Relaxed crystal structures

ZrGeSb (P4/nmm), relaxed in PBE:
{"group": "P4/nmm", "origin": 2, "cell": {"a": 3.844, "c": 8.694}, "sites": [["Ge", "2a", 0.75, 0.25, 0], ["Zr", "2c", 0.25, 0.25, 0.2497], ["Sb", "2c", 0.25, 0.25, 0.6117]]}

ZrVGe (P4/nmm), relaxed in PBE:
{"group": "P4/nmm", "origin": 2, "cell": {"a": 3.727, "c": 7.347}, "sites": [["V", "2a", 0.75, 0.25, 0], ["Zr", "2c", 0.25, 0.25, 0.3603], ["Ge", "2c", 0.25, 0.25, 0.7524]]}

HfTaSi (P4/nmm), relaxed in PBE:
{"group": "P4/nmm", "origin": 2, "cell": {"a": 3.822, "c": 7.364}, "sites": [["Ta", "2a", 0.75, 0.25, 0], ["Hf", "2c", 0.25, 0.25, 0.3625], ["Si", "2c", 0.25, 0.25, 0.7376]]}

HfTaIr (P4/nmm), relaxed in PBE:
{"group": "P4/nmm", "origin": 2, "cell": {"a": 3.964, "c": 7.181}, "sites": [["Ta", "2a", 0.75, 0.25, 0], ["Hf", "2c", 0.25, 0.25, 0.3595], ["Ir", "2c", 0.25, 0.25, 0.7254]]}

ZrWSi (P4/nmm), relaxed in PBE:
{"group": "P4/nmm", "origin": 2, "cell": {"a": 3.787, "c": 7.255}, "sites": [["W", "2a", 0.75, 0.25, 0], ["Zr", "2c", 0.25, 0.25, 0.3555], ["Si", "2c", 0.25, 0.25, 0.7406]]}

LaWC (P4/nmm), relaxed in PBE:
{"group": "P4/nmm", "origin": 2, "cell": {"a": 3.617, "c": 9.331}, "sites": [["W", "2a", 0.75, 0.25, 0], ["La", "2c", 0.25, 0.25, 0.2975], ["C", "2c", 0.25, 0.25, 0.8466]]}

ScWC (P4/nmm), relaxed in PBE:
{"group": "P4/nmm", "origin": 2, "cell": {"a": 3.565, "c": 6.562}, "sites": [["W", "2a", 0.75, 0.25, 0], ["Sc", "2c", 0.25, 0.25, 0.367], ["C", "2c", 0.25, 0.25, 0.7598]]}

Ta2Si (P4/nmm), relaxed in PBE:
{"group": "P4/nmm", "origin": 2, "cell": {"a": 3.748, "c": 7.13}, "sites": [["Ta", "2a", 0.75, 0.25, 0], ["Ta", "2c", 0.25, 0.25, 0.3601], ["Si", "2c", 0.25, 0.25, 0.7255]]}

ZrTaP (P4/nmm), relaxed in PBE:
{"group": "P4/nmm", "origin": 2, "cell": {"a": 3.798, "c": 7.222}, "sites": [["Ta", "2a", 0.75, 0.25, 0], ["Zr", "2c", 0.25, 0.25, 0.3587], ["P", "2c", 0.25, 0.25, 0.7342]]}

HfTaSi (Pnma), relaxed in PBE:
{"group": "Pnma", "cell": {"a": 6.978, "b": 3.616, "c": 8.433}, "sites": [["Hf", "4c", 0.0415, 0.25, 0.6666], ["Ta", "4c", 0.1336, 0.25, 0.0602], ["Si", "4c", 0.7552, 0.25, 0.1413]]}

ZrTaSi (Pnma), relaxed in PBE:
{"group": "Pnma", "cell": {"a": 7.009, "b": 3.643, "c": 8.483}, "sites": [["Zr", "4c", 0.0424, 0.25, 0.6675], ["Ta", "4c", 0.1325, 0.25, 0.0603], ["Si", "4c", 0.7548, 0.25, 0.1401]]}

ZrTaSi (I4/mmm), relaxed in PBE:
{"group": "I4/mmm", "cell": {"a": 3.852, "c": 14.764}, "sites": [["Ta", "4c", 0, 0.5, 0], ["Zr", "4e", 0, 0, 0.3224], ["Si", "4e", 0, 0, 0.1328]]}
